Relaxed structures from a DFT study of these cases:
- WF6 adsorbed on a full inhibitor layer of acetic acid (bound by AcOH + OH* → C2H3O2* + H2O; 3.4 per nm²) on amorphous SiO2 with 4.1 OH per nm²
- the reaction WF6 → WF5* + F* at a full inhibitor layer of acetic acid (bound by AcOH + OH* → C2H3O2* + H2O; 3.4 per nm²) on amorphous SiO2 with 4.1 OH per nm²
- the reaction [C2H3O2]* + WF6 → F* + [C2H3O2]WF5 at a full inhibitor layer of acetic acid (bound by AcOH + OH* → C2H3O2* + H2O; 3.4 per nm²) on amorphous SiO2 with 4.1 OH per nm²
- the reaction O-H* + WF6 → O-WF5* + HF at a full inhibitor layer of acetic acid (bound by AcOH + OH* → C2H3O2* + H2O; 3.4 per nm²) on amorphous SiO2 with 4.1 OH per nm²
- WF6 adsorbed on a full inhibitor layer of acetic acid (bound by AcOH + OH* → C2H3O2* + H2O; 3.4 per nm²), less one molecule per cell, on amorphous SiO2 with 4.1 OH per nm²
- the reaction [C2H3O2]* + WF6 → F* + [C2H3O2]WF5 at a full inhibitor layer of acetic acid (bound by AcOH + OH* → C2H3O2* + H2O; 3.4 per nm²), less one molecule per cell, on amorphous SiO2 with 4.1 OH per nm²
- the reaction O-H* + WF6 → O-WF5* + HF at a full inhibitor layer of acetic acid (bound by AcOH + OH* → C2H3O2* + H2O; 3.4 per nm²), less one molecule per cell, on amorphous SiO2 with 4.1 OH per nm²
- the reaction WF6 → WF5* + F* at a full inhibitor layer of acetic acid (bound by AcOH + OH* → C2H3O2* + H2O; 3.4 per nm²), less one molecule per cell, on amorphous SiO2 with 4.1 OH per nm²

They can include metastable forms and reference structures, such as a clean host or a free molecule. Learned potentials proposed many of the starting structures, and made any amorphous part.

A slab (C10F6H22O65Si29W), relaxed in r2SCAN+rVV10 with the first 34 atoms held:
133
Lattice="12.0481 0 0 -0.1842 12.0409 0 0 0 30" pbc="T T F"
H 6.495 8.504 6
H 1.397 2.37 6.221
H 5.891 4.253 6.189
H 11.44 11.547 6.235
O 0.269 11.591 6.618
O 0.771 2.226 6.933
O 8.161 3.645 7.092
H 10.633 4.226 7.212
Si 6.606 3.958 7.436
Si 6.571 8.685 7.449
Si 0.771 0.764 7.654
O 7.192 10.182 7.744
H 2.94 4.14 7.884
Si 9.444 3.98 8.027
O 5.941 2.668 8.148
O 7.549 7.546 8.092
O 5.076 8.57 8.086
O 2.237 0.405 8.21
O 6.488 5.182 8.481
O 9.145 0.083 8.704
O 11.695 0.874 8.784
O 9.067 5.368 8.81
O 3.884 10.753 8.875
O 9.703 2.679 8.951
Si 7.654 6.183 8.968
Si 7.948 10.878 9.001
Si 3.326 0.06 9.346
Si 10.2 1.178 9.301
Si 4.285 9.267 9.312
O 8.806 9.659 9.647
O 2.968 8.441 9.835
O 6.863 11.426 10.101
O 5.329 9.28 10.562
O 2.308 11.819 10.685
Si 3.005 4.298 9.33
O 3.005 5.893 9.47
O 4.473 1.163 9.658
Si 5.354 2.519 9.658
O 4.376 3.748 9.988
O 1.795 3.585 10.14
O 7.305 6.459 10.518
Si 2.846 7.024 10.583
O 6.54 2.639 10.769
O 10.342 1.106 10.907
Si 9.198 9.472 11.215
O 1.416 6.781 11.309
O 10.683 9.998 11.478
O 11.747 3.283 11.581
O 4.137 7.037 11.584
Si 1.32 3.315 11.671
O 9.006 7.96 11.737
Si 7.107 11.482 11.712
O 9.049 3.176 11.763
Si 10.466 2.371 11.927
Si 4.971 8.405 11.923
Si 7.606 2.456 11.969
Si 7.664 7.078 11.959
Si 1.999 0.292 12.133
O 7.916 0.875 12.072
O 8.188 10.368 12.091
O 1.975 1.923 12.209
O 0.307 11.82 12.289
O 6.408 7.958 12.523
O 1.763 4.571 12.624
O 5.877 11.267 12.747
Si 1.227 6.105 12.786
Si 11.426 10.615 12.772
O 4.001 9.244 12.9
O 7.963 5.915 13.029
O 2.765 11.601 13.217
O 0.245 9.374 13.329
O 10.732 1.826 13.422
O 11.76 6.069 13.391
O 7.067 2.845 13.455
O 1.962 7.233 13.713
O 10.355 11.246 13.845
Si 3.349 10.29 13.959
H 5.626 4.714 14.106
H 5.137 6.391 14.271
Si 1.147 8.497 14.348
Si 10.246 0.691 14.446
Si 5.892 11.364 14.387
Si 8.55 5.707 14.517
O 9.206 4.239 14.6
O 6.147 0.86 14.826
O 8.715 1.053 14.816
Si 7.349 1.924 14.772
C 5.22 5.445 14.809
O 9.7 6.822 14.84
Si 11.281 6.526 14.886
O 2.261 9.525 14.896
O 7.161 10.45 14.916
O 4.526 10.752 14.953
O 1.007 0.363 15.168
H 4.236 5.138 15.156
O 0.068 7.837 15.377
H 9.418 3.904 15.501
O 1.598 5.019 15.558
O 7.426 5.975 15.671
H 9.424 9.58 15.752
O 10.984 0.748 15.929
O 11.48 5.336 16.025
C 6.137 5.626 15.972
C 0.237 0.403 16.094
O 7.179 2.825 16.13
C 0.634 4.747 16.232
C 7.54 10.458 16.229
F 4.148 7.898 16.36
H 8.237 8.468 16.399
C 8.634 9.482 16.498
O 7.01 11.176 17.039
O 9.181 3.205 17.065
O 5.825 5.537 17.127
C 7.997 2.981 17.197
H 1.501 3.159 17.339
H 11.743 3.165 17.302
C 0.601 3.769 17.357
C 0.57 0.055 17.507
H 9.018 9.624 17.504
H 1.649 0.019 17.636
F 1.923 8.41 17.647
H -0.03 11.106 17.718
F 3.853 10.092 17.772
W 3.708 8.29 18.101
H 0.106 0.754 18.202
H 0.559 4.326 18.297
C 7.272 2.879 18.488
H 6.465 3.614 18.487
F 3.435 6.517 18.487
H 6.819 1.887 18.557
F 5.483 8.201 18.552
H 7.951 3.052 19.318
F 3.296 8.687 19.854

A slab (C10F6H22O65Si29W), relaxed in r2SCAN+rVV10 with the first 34 atoms held:
133
Lattice="12.0481 0 0 -0.1842 12.0409 0 0 0 30" pbc="T T F"
H 6.495 8.504 6
H 1.397 2.37 6.221
H 5.891 4.253 6.189
H 11.44 11.547 6.235
O 0.269 11.591 6.618
O 0.771 2.226 6.933
O 8.161 3.645 7.092
H 10.633 4.226 7.212
Si 6.606 3.958 7.436
Si 6.571 8.685 7.449
Si 0.771 0.764 7.654
O 7.192 10.182 7.744
H 2.94 4.14 7.884
Si 9.444 3.98 8.027
O 5.941 2.668 8.148
O 7.549 7.546 8.092
O 5.076 8.57 8.086
O 2.237 0.405 8.21
O 6.488 5.182 8.481
O 9.145 0.083 8.704
O 11.695 0.874 8.784
O 9.067 5.368 8.81
O 3.884 10.753 8.875
O 9.703 2.679 8.951
Si 7.654 6.183 8.968
Si 7.948 10.878 9.001
Si 3.326 0.06 9.346
Si 10.2 1.178 9.301
Si 4.285 9.267 9.312
O 8.806 9.659 9.647
O 2.968 8.441 9.835
O 6.863 11.426 10.101
O 5.329 9.28 10.562
O 2.308 11.819 10.685
Si 3.006 4.297 9.329
O 3.008 5.892 9.47
O 4.474 1.162 9.659
Si 5.354 2.518 9.656
O 4.375 3.746 9.99
O 1.796 3.58 10.137
O 7.305 6.458 10.518
Si 2.845 7.023 10.581
O 6.544 2.641 10.762
O 10.341 1.105 10.908
Si 9.2 9.475 11.215
O 1.411 6.777 11.299
O 10.685 9.998 11.485
O 11.747 3.282 11.576
O 4.134 7.039 11.585
Si 1.32 3.31 11.667
O 9.008 7.963 11.735
Si 7.107 11.483 11.712
O 9.05 3.176 11.765
Si 10.466 2.372 11.926
Si 4.972 8.405 11.922
Si 7.605 2.459 11.965
Si 7.666 7.08 11.957
Si 2.001 0.287 12.135
O 7.912 0.878 12.071
O 8.189 10.369 12.092
O 1.972 1.919 12.212
O 0.311 11.812 12.303
O 6.409 7.957 12.522
O 1.761 4.569 12.618
O 5.879 11.265 12.749
Si 1.222 6.101 12.777
Si 11.419 10.614 12.785
O 4.008 9.244 12.905
O 7.971 5.924 13.032
O 2.768 11.599 13.222
O 10.736 1.83 13.422
O 7.054 2.856 13.444
O 11.758 6.066 13.392
O 0.223 9.369 13.36
O 1.959 7.226 13.701
O 10.338 11.254 13.844
Si 3.353 10.287 13.966
H 5.671 4.776 14.054
H 5.09 6.422 14.231
Si 10.232 0.701 14.443
Si 1.151 8.487 14.353
Si 5.891 11.374 14.389
Si 8.547 5.719 14.524
O 9.18 4.241 14.614
O 6.132 0.874 14.815
O 8.703 1.078 14.804
Si 7.333 1.941 14.765
C 5.22 5.475 14.759
Si 11.289 6.512 14.893
O 9.708 6.82 14.852
O 2.271 9.51 14.896
O 7.162 10.474 14.932
O 4.53 10.752 14.961
H 4.248 5.118 15.09
O 0.978 0.28 15.21
O 0.095 7.809 15.396
H 9.4 3.91 15.513
O 1.576 4.929 15.55
O 7.413 6.003 15.668
H 9.427 9.564 15.715
O 10.959 0.756 15.932
C 6.107 5.702 15.939
O 11.467 5.305 16.015
C 0.197 0.369 16.123
O 7.143 2.845 16.12
C 0.602 4.678 16.218
C 7.598 10.529 16.226
H 8.226 8.52 16.442
F 3.189 7.205 16.517
C 8.663 9.52 16.492
O 7.144 11.311 17.021
O 9.138 3.206 17.079
O 5.75 5.687 17.085
C 7.947 3.014 17.195
H 11.699 3.061 17.212
C 0.533 3.691 17.332
H 1.448 3.106 17.365
C 0.495 0.04 17.548
H 9.089 9.683 17.477
H 1.569 0.015 17.708
H -0.095 11.086 17.754
F 2.311 9.147 18
F 1.125 6.871 18.096
H 0.002 0.738 18.224
H 0.405 4.235 18.27
W 2.878 7.42 18.31
H 6.406 3.723 18.437
C 7.197 2.972 18.475
H 6.722 1.993 18.57
F 4.6 7.991 18.556
F 3.311 5.675 18.669
H 7.865 3.158 19.31
F 2.56 7.69 20.107

A slab (C10F6H22O65Si29W), relaxed in r2SCAN+rVV10 with the first 34 atoms held:
133
Lattice="12.0481 0 0 -0.1842 12.0409 0 0 0 30" pbc="T T F"
H 6.495 8.504 6
H 1.397 2.37 6.221
H 5.891 4.253 6.189
H 11.44 11.547 6.235
O 0.269 11.591 6.618
O 0.771 2.226 6.933
O 8.161 3.645 7.092
H 10.633 4.226 7.212
Si 6.606 3.958 7.436
Si 6.571 8.685 7.449
Si 0.771 0.764 7.654
O 7.192 10.182 7.744
H 2.94 4.14 7.884
Si 9.444 3.98 8.027
O 5.941 2.668 8.148
O 7.549 7.546 8.092
O 5.076 8.57 8.086
O 2.237 0.405 8.21
O 6.488 5.182 8.481
O 9.145 0.083 8.704
O 11.695 0.874 8.784
O 9.067 5.368 8.81
O 3.884 10.753 8.875
O 9.703 2.679 8.951
Si 7.654 6.183 8.968
Si 7.948 10.878 9.001
Si 3.326 0.06 9.346
Si 10.2 1.178 9.301
Si 4.285 9.267 9.312
O 8.806 9.659 9.647
O 2.968 8.441 9.835
O 6.863 11.426 10.101
O 5.329 9.28 10.562
O 2.308 11.819 10.685
Si 3.006 4.297 9.329
O 3.01 5.892 9.47
O 4.474 1.162 9.659
Si 5.355 2.518 9.656
O 4.376 3.746 9.989
O 1.797 3.581 10.138
O 7.305 6.459 10.518
Si 2.846 7.023 10.581
O 6.544 2.64 10.763
O 10.341 1.105 10.908
Si 9.199 9.475 11.215
O 1.411 6.775 11.298
O 10.685 9.998 11.485
O 11.747 3.28 11.577
O 4.134 7.039 11.585
Si 1.321 3.31 11.667
O 9.008 7.963 11.735
Si 7.107 11.482 11.712
O 9.05 3.175 11.765
Si 10.466 2.371 11.926
Si 4.972 8.405 11.922
Si 7.605 2.459 11.966
Si 7.666 7.081 11.956
Si 2.001 0.287 12.135
O 7.913 0.878 12.072
O 8.188 10.369 12.091
O 1.973 1.919 12.212
O 0.31 11.813 12.302
O 6.409 7.957 12.522
O 1.761 4.569 12.618
O 5.879 11.266 12.749
Si 1.222 6.101 12.776
Si 11.419 10.615 12.784
O 4.008 9.244 12.905
O 7.972 5.923 13.029
O 2.767 11.598 13.222
O 10.736 1.829 13.422
O 7.055 2.855 13.446
O 11.759 6.065 13.39
O 0.225 9.371 13.358
O 1.959 7.227 13.699
O 10.337 11.254 13.842
H 5.675 4.798 14.044
Si 3.353 10.287 13.966
H 5.062 6.43 14.252
Si 10.232 0.7 14.444
Si 1.152 8.488 14.351
Si 5.891 11.374 14.388
Si 8.547 5.72 14.521
O 9.178 4.242 14.613
O 6.133 0.874 14.815
O 8.703 1.078 14.805
Si 7.333 1.941 14.767
C 5.217 5.477 14.763
Si 11.289 6.512 14.891
O 9.709 6.819 14.85
O 2.272 9.509 14.896
O 7.162 10.473 14.93
O 4.53 10.753 14.961
H 4.255 5.098 15.098
O 0.978 0.261 15.213
O 0.093 7.811 15.393
H 9.401 3.91 15.51
O 1.582 4.941 15.553
O 7.413 6.008 15.663
H 9.427 9.56 15.715
O 10.961 0.753 15.931
C 6.108 5.706 15.939
O 11.47 5.303 16.011
C 0.194 0.352 16.124
O 7.141 2.843 16.123
C 0.605 4.678 16.212
C 7.597 10.524 16.224
H 8.224 8.514 16.433
F 3.215 7.224 16.529
C 8.66 9.513 16.489
O 7.145 11.305 17.021
O 9.139 3.203 17.075
O 5.756 5.692 17.087
C 7.947 3.022 17.195
H 11.697 3.052 17.188
H 1.447 3.085 17.332
C 0.535 3.675 17.312
H 9.084 9.671 17.476
C 0.483 0.018 17.55
H 1.371 11.992 17.708
H -0.151 11.087 17.767
F 1.129 6.867 18.078
F 2.333 9.133 18.053
H 0.022 0.742 18.22
H 0.415 4.206 18.259
W 2.884 7.394 18.324
H 6.405 3.753 18.427
C 7.199 3.006 18.477
H 6.728 2.028 18.594
F 3.299 5.636 18.638
F 4.605 7.948 18.607
H 7.87 3.211 19.305
F 2.549 7.614 20.124

A slab (C10H22O65Si29), relaxed in r2SCAN+rVV10 with the first 34 atoms held:
126
Lattice="12.0481 0 0 -0.1842 12.0409 0 0 0 27.5" pbc="T T F"
H 6.495 8.504 6
H 1.397 2.37 6.221
H 5.891 4.253 6.189
H 11.44 11.547 6.235
O 0.269 11.591 6.618
O 0.771 2.226 6.933
O 8.161 3.645 7.092
H 10.633 4.226 7.212
Si 6.606 3.958 7.436
Si 6.571 8.685 7.449
Si 0.771 0.764 7.654
O 7.192 10.182 7.743
H 2.94 4.14 7.884
Si 9.444 3.98 8.027
O 5.941 2.668 8.148
O 7.549 7.546 8.092
O 5.076 8.57 8.086
O 2.237 0.405 8.21
O 6.488 5.182 8.481
O 9.145 0.083 8.704
O 11.695 0.874 8.784
O 9.067 5.368 8.81
O 3.884 10.753 8.875
O 9.703 2.679 8.951
Si 7.654 6.183 8.968
Si 7.948 10.878 9
Si 3.326 0.06 9.347
Si 10.2 1.178 9.301
Si 4.285 9.267 9.312
O 8.806 9.659 9.647
O 2.968 8.441 9.835
O 6.863 11.426 10.101
O 5.329 9.28 10.562
O 2.308 11.819 10.685
Si 3.011 4.295 9.329
O 3.017 5.892 9.452
O 4.472 1.162 9.658
Si 5.359 2.515 9.659
O 4.376 3.742 9.989
O 1.798 3.606 10.158
O 7.301 6.458 10.515
Si 2.859 7.019 10.565
O 6.542 2.63 10.769
O 10.339 1.104 10.908
Si 9.196 9.477 11.216
O 1.41 6.78 11.268
O 10.678 10.003 11.501
O 11.738 3.276 11.576
O 4.136 7.028 11.575
Si 1.308 3.308 11.676
O 9.008 7.962 11.726
Si 7.106 11.484 11.711
O 9.04 3.179 11.768
Si 10.45 2.37 11.927
Si 4.978 8.39 11.919
Si 7.595 2.457 11.984
Si 7.671 7.074 11.952
Si 1.998 0.284 12.137
O 7.916 0.874 12.074
O 8.181 10.365 12.092
O 1.97 1.92 12.217
O 0.308 11.811 12.309
O 6.411 7.943 12.527
O 1.717 4.574 12.65
Si 1.191 6.119 12.732
O 5.869 11.259 12.736
Si 11.4 10.631 12.802
O 3.998 9.227 12.893
O 8.02 5.92 13.014
O 2.759 11.586 13.225
O 10.708 1.85 13.431
O 11.733 6.097 13.36
O 0.199 9.378 13.388
O 7.057 2.847 13.459
O 1.933 7.203 13.705
O 10.326 11.281 13.855
Si 3.356 10.272 13.955
Si 1.139 8.488 14.354
Si 5.893 11.36 14.375
Si 10.208 0.727 14.467
Si 8.483 5.819 14.55
O 6.121 0.855 14.809
O 8.681 1.101 14.837
Si 7.299 1.958 14.803
O 9.008 4.312 14.8
O 5.53 5.247 14.815
Si 11.288 6.508 14.881
O 9.719 6.839 14.881
O 2.28 9.485 14.893
O 7.181 10.47 14.903
O 4.535 10.726 14.949
O 0.975 0.451 15.193
H 2.204 4.788 15.252
O 0.112 7.782 15.411
C 5.976 6.147 15.476
O 7.31 6.415 15.541
H 9.483 4.152 15.624
H 9.477 9.794 15.815
O 10.941 0.795 15.945
O 11.487 5.242 15.903
H 5.413 8.129 16.022
C 0.213 0.549 16.125
H 4.449 2.483 16.087
O 7.186 2.844 16.158
H 4.132 6.902 16.208
C 7.502 10.478 16.232
C 1.833 5.002 16.259
C 5.194 7.1 16.316
C 0.445 4.466 16.404
H 1.86 6.08 16.407
H 8.379 8.567 16.404
C 8.676 9.611 16.531
O 0.16 3.425 16.924
C 4.966 2.417 17.047
C 6.205 3.255 17.016
H 2.488 4.502 16.968
O 6.865 11.117 17.03
H 5.22 1.367 17.199
H 5.497 6.982 17.358
C 0.569 0.379 17.562
H 9.007 9.779 17.551
H 1.648 0.325 17.671
O 6.398 4.224 17.695
H 4.319 2.775 17.843
H -0.069 11.496 17.927
H 0.158 1.203 18.141

A slab (C10F6H22O65Si29W), relaxed in r2SCAN+rVV10 with the first 34 atoms held:
133
Lattice="12.0481 0 0 -0.1842 12.0409 0 0 0 30" pbc="T T F"
H 6.495 8.504 6
H 1.397 2.37 6.221
H 5.891 4.253 6.189
H 11.44 11.547 6.235
O 0.269 11.591 6.618
O 0.771 2.226 6.933
O 8.161 3.645 7.092
H 10.633 4.226 7.212
Si 6.606 3.958 7.436
Si 6.571 8.685 7.449
Si 0.771 0.764 7.654
O 7.192 10.182 7.744
H 2.94 4.14 7.884
Si 9.444 3.98 8.027
O 5.941 2.668 8.148
O 7.549 7.546 8.092
O 5.076 8.57 8.086
O 2.237 0.405 8.21
O 6.488 5.182 8.481
O 9.145 0.083 8.704
O 11.695 0.874 8.784
O 9.067 5.368 8.81
O 3.884 10.753 8.875
O 9.703 2.679 8.951
Si 7.654 6.183 8.968
Si 7.948 10.878 9.001
Si 3.326 0.06 9.346
Si 10.2 1.178 9.301
Si 4.285 9.267 9.312
O 8.806 9.659 9.647
O 2.968 8.441 9.835
O 6.863 11.426 10.101
O 5.329 9.28 10.562
O 2.308 11.819 10.685
Si 3.017 4.304 9.329
O 3.054 5.901 9.432
O 4.471 1.16 9.654
Si 5.353 2.51 9.65
O 4.376 3.737 9.992
O 1.802 3.651 10.181
O 7.349 6.396 10.557
Si 2.873 7.016 10.553
O 6.546 2.613 10.743
O 10.328 1.082 10.903
O 1.414 6.788 11.226
Si 9.197 9.465 11.221
O 11.727 3.265 11.545
O 10.671 10.009 11.522
O 4.14 7.025 11.573
O 9.044 3.168 11.703
Si 1.29 3.334 11.688
O 9.004 7.95 11.744
Si 7.108 11.473 11.705
Si 10.448 2.359 11.906
Si 7.609 2.454 11.941
Si 4.965 8.398 11.915
Si 7.661 7.066 11.996
Si 1.988 0.302 12.133
O 7.897 0.869 12.101
O 8.183 10.36 12.088
O 1.969 1.944 12.213
O 0.29 11.848 12.304
O 6.412 7.988 12.491
O 1.622 4.613 12.676
Si 1.137 6.176 12.696
O 5.859 11.22 12.703
Si 11.378 10.675 12.819
O 3.967 9.237 12.867
O 7.926 6.041 13.242
O 11.647 6.294 13.231
O 2.752 11.611 13.227
O 10.706 1.824 13.398
O 7.085 2.908 13.403
O 0.204 9.441 13.4
O 1.901 7.227 13.688
Si 3.355 10.288 13.941
O 10.276 11.313 13.858
H 4.764 3.325 14.279
F 9.671 4.08 14.307
Si 1.139 8.531 14.347
Si 5.91 11.341 14.337
Si 10.174 0.763 14.475
O 6.12 0.847 14.715
Si 7.245 1.993 14.741
O 5.37 6.314 14.796
Si 8.216 6.404 14.795
Si 11.243 6.632 14.782
O 8.666 1.22 14.891
H 10.413 4.127 14.891
O 9.7 7.036 14.866
O 2.299 9.497 14.893
O 7.253 10.534 14.857
O 4.557 10.715 14.921
O 0.9 0.162 15.241
C 4.492 3.243 15.332
O 7.161 7.532 15.388
O 0.101 7.836 15.398
H 4.193 2.211 15.519
H 3.667 3.914 15.543
C 5.834 7.187 15.485
O 11.547 5.237 15.607
H 9.369 9.519 15.641
O 10.94 0.886 15.93
O 6.842 2.957 15.994
O 0.713 3.429 16
O 8.18 5.303 16.037
C 0.194 0.564 16.133
C 0.614 4.612 16.136
H 2.183 6.03 16.1
C 5.648 3.616 16.207
C 7.553 10.54 16.191
H 4.04 7.867 16.378
C 5.111 7.941 16.542
C 8.874 9.925 16.516
H 5.418 8.982 16.601
C 1.578 5.503 16.844
H 9.497 10.693 16.98
O 6.795 11.017 16.996
O 5.592 4.44 17.076
F 9.971 3.841 17.307
H 8.72 9.142 17.259
H 1.057 6.251 17.439
H 2.241 4.9 17.457
F 9.926 6.474 17.532
H 5.362 7.463 17.493
C 0.595 0.724 17.559
H 1.677 0.721 17.642
W 8.692 5.092 17.811
H 0.17 1.638 17.968
H 0.004 11.925 18.129
F 7.425 6.313 18.369
F 7.721 3.688 18.455
F 9.456 5.169 19.503

A slab (C10F5H21O65Si29W), relaxed in r2SCAN+rVV10 with the first 34 atoms held:
131
Lattice="12.0481 0 0 -0.1842 12.0409 0 0 0 30" pbc="T T F"
H 6.495 8.504 6
H 1.397 2.37 6.221
H 5.891 4.253 6.189
H 11.44 11.547 6.235
O 0.269 11.591 6.618
O 0.771 2.226 6.933
O 8.161 3.645 7.092
H 10.633 4.226 7.212
Si 6.606 3.958 7.436
Si 6.571 8.685 7.449
Si 0.771 0.764 7.654
O 7.192 10.182 7.744
H 2.94 4.14 7.884
Si 9.444 3.98 8.027
O 5.941 2.668 8.148
O 7.549 7.546 8.092
O 5.076 8.57 8.086
O 2.237 0.405 8.21
O 6.488 5.182 8.481
O 9.145 0.083 8.704
O 11.695 0.874 8.784
O 9.067 5.368 8.81
O 3.884 10.753 8.875
O 9.703 2.679 8.951
Si 7.654 6.183 8.968
Si 7.948 10.878 9.001
Si 3.326 0.06 9.346
Si 10.2 1.178 9.301
Si 4.285 9.267 9.312
O 8.806 9.659 9.647
O 2.968 8.441 9.835
O 6.863 11.426 10.101
O 5.329 9.28 10.562
O 2.308 11.819 10.685
Si 3.02 4.303 9.326
O 3.078 5.901 9.409
O 4.472 1.157 9.653
Si 5.351 2.509 9.651
O 4.375 3.734 9.995
O 1.801 3.654 10.174
Si 2.881 7.008 10.534
O 7.34 6.398 10.55
O 6.539 2.61 10.751
O 10.314 1.092 10.91
O 1.413 6.771 11.176
Si 9.191 9.468 11.224
O 11.724 3.259 11.532
O 10.657 10.025 11.537
O 4.143 7.016 11.561
O 9.027 3.191 11.709
Si 1.288 3.334 11.682
O 8.997 7.95 11.74
Si 7.099 11.473 11.706
Si 10.433 2.377 11.902
Si 4.962 8.39 11.911
Si 7.598 2.456 11.952
Si 7.659 7.06 11.986
Si 1.98 0.301 12.131
O 7.887 0.87 12.113
O 8.168 10.355 12.09
O 1.969 1.944 12.208
O 0.276 11.865 12.303
O 6.406 7.968 12.5
Si 1.121 6.18 12.65
O 1.615 4.62 12.657
O 5.843 11.213 12.693
Si 11.353 10.705 12.836
O 3.961 9.223 12.862
O 11.622 6.313 13.146
O 7.939 5.999 13.202
O 2.732 11.591 13.225
O 10.625 1.924 13.431
O 7.084 2.909 13.42
O 0.152 9.468 13.45
O 1.876 7.241 13.635
O 10.244 11.38 13.844
Si 3.332 10.265 13.937
H 4.698 3.338 14.302
Si 1.104 8.514 14.339
Si 5.886 11.317 14.327
Si 10.147 0.816 14.492
O 6.092 0.824 14.704
Si 11.222 6.579 14.714
Si 7.199 1.981 14.756
O 5.407 6.162 14.764
Si 8.236 6.348 14.756
O 9.69 7.044 14.794
O 7.231 10.509 14.841
O 8.635 1.242 14.935
O 2.276 9.47 14.885
O 4.536 10.691 14.916
O 0.87 0.144 15.226
C 4.424 3.219 15.352
O 11.457 5.145 15.444
O 7.157 7.4 15.423
O 0.093 7.758 15.371
H 4.142 2.177 15.507
C 5.829 7.046 15.463
H 3.585 3.869 15.578
H 9.34 9.467 15.609
O 0.691 3.346 15.673
O 10.934 0.921 15.935
O 8.353 5.142 15.89
O 6.77 2.932 16.003
C 0.486 4.485 15.978
C 0.19 0.594 16.116
C 5.575 3.584 16.235
H 3.997 7.791 16.218
C 7.533 10.496 16.175
H 1.964 5.952 16.362
C 5.053 7.809 16.475
C 8.864 9.895 16.484
H 5.404 8.831 16.593
C 1.311 5.287 16.934
H 9.495 10.682 16.905
O 6.771 10.953 16.988
O 5.525 4.389 17.12
H 8.734 9.137 17.257
F 10.137 3.776 17.353
F 10.029 6.415 17.438
H 5.194 7.288 17.427
C 0.632 0.814 17.522
H 1.933 4.622 17.526
H 1.715 0.762 17.581
H 0.682 5.912 17.567
W 8.814 5.019 17.706
H 0.262 1.771 17.885
F 7.498 6.24 18.132
H 0.197 0.033 18.151
F 7.809 3.629 18.321
F 9.442 5.187 19.444

A slab (C10F6H22O65Si29W), relaxed in r2SCAN+rVV10 with the first 34 atoms held:
133
Lattice="12.0481 0 0 -0.1842 12.0409 0 0 0 30" pbc="T T F"
H 6.495 8.504 6
H 1.397 2.37 6.221
H 5.891 4.253 6.189
H 11.44 11.547 6.235
O 0.269 11.591 6.618
O 0.771 2.226 6.933
O 8.161 3.645 7.092
H 10.633 4.226 7.212
Si 6.606 3.958 7.436
Si 6.571 8.685 7.449
Si 0.771 0.764 7.654
O 7.192 10.182 7.744
H 2.94 4.14 7.884
Si 9.444 3.98 8.027
O 5.941 2.668 8.148
O 7.549 7.546 8.092
O 5.076 8.57 8.086
O 2.237 0.405 8.21
O 6.488 5.182 8.481
O 9.145 0.083 8.704
O 11.695 0.874 8.784
O 9.067 5.368 8.81
O 3.884 10.753 8.875
O 9.703 2.679 8.951
Si 7.654 6.183 8.968
Si 7.948 10.878 9.001
Si 3.326 0.06 9.346
Si 10.2 1.178 9.301
Si 4.285 9.267 9.312
O 8.806 9.659 9.647
O 2.968 8.441 9.835
O 6.863 11.426 10.101
O 5.329 9.28 10.562
O 2.308 11.819 10.685
Si 2.989 4.307 9.352
Si 5.35 2.519 9.642
O 2.912 5.888 9.608
O 4.459 1.17 9.659
O 4.37 3.751 9.987
O 1.78 3.573 10.152
O 7.288 6.455 10.508
O 6.608 2.615 10.648
Si 2.817 7.073 10.673
O 10.423 1.147 10.901
Si 9.176 9.436 11.23
O 1.417 6.949 11.498
O 11.696 3.398 11.597
O 10.668 9.946 11.554
Si 1.268 3.38 11.678
O 4.109 7.097 11.666
Si 7.144 11.52 11.704
O 8.995 7.913 11.757
O 8.069 0.88 11.932
Si 7.592 2.425 11.909
Si 10.473 2.4 11.933
O 9.045 3.192 11.853
Si 5.021 8.428 11.939
Si 7.658 7.012 11.967
Si 2.005 0.313 12.13
O 8.128 10.314 12.086
O 1.836 1.942 12.219
O 0.406 11.661 12.448
O 6.433 7.92 12.538
O 1.708 4.655 12.628
O 5.935 11.51 12.779
Si 1.172 6.189 12.927
O 4.15 9.386 12.884
Si 11.366 10.565 12.881
O 7.904 5.765 12.966
O 2.916 11.811 13.188
O 6.809 2.743 13.26
O 10.826 1.827 13.409
O 11.685 6.046 13.496
O 0.001 9.292 13.628
O 10.213 11.299 13.782
Si 3.514 10.478 13.89
O 1.771 7.271 14.003
Si 10.15 0.742 14.392
Si 5.97 11.653 14.422
Si 8.086 5.332 14.509
O 8.657 1.245 14.649
Si 1.188 8.696 14.551
O 2.388 9.719 14.723
Si 7.365 2.252 14.78
O 6.153 1.118 14.924
O 8.109 3.786 14.939
Si 11.117 5.583 14.93
O 7.227 10.686 14.894
O 9.546 5.845 14.974
O 4.628 10.941 14.952
H 1.006 1.787 15.083
O 11.53 3.995 15.239
O 6.888 6.168 15.275
O 1.552 4.81 15.386
H 9.49 9.425 15.403
C 0.819 3.853 15.493
O 0.329 11.451 15.648
H 8.097 8.443 15.808
O 10.758 0.708 15.932
C 1.25 2.492 15.877
H 4.368 6.434 15.975
F 0.604 8.537 16.001
H 2.32 2.49 16.059
C 8.68 9.309 16.127
C 7.816 10.532 16.1
H 9.187 3.419 16.29
O 11.575 6.344 16.32
C 11.522 11.889 16.376
C 6.365 5.961 16.518
H 5.307 7.807 16.527
O 7.195 2.324 16.632
C 5.111 6.748 16.712
H 0.707 2.189 16.772
O 7.663 11.303 17.015
H 9.088 9.148 17.121
O 9.203 3.131 17.236
O 6.878 5.224 17.318
C 8.047 2.607 17.503
H 4.722 6.604 17.715
C 11.379 11.596 17.831
H 10.364 11.249 18.033
F 0.099 4.566 18.138
W 11.719 6.378 18.147
F 1.463 6.814 18.112
H 0.063 10.856 18.138
F 9.925 5.955 18.323
F 11.277 8.163 18.314
H 11.696 0.48 18.398
C 7.757 2.322 18.922
H 7.432 1.285 19.008
H 6.927 2.964 19.221
H 8.622 2.524 19.547
F 11.832 6.26 19.999
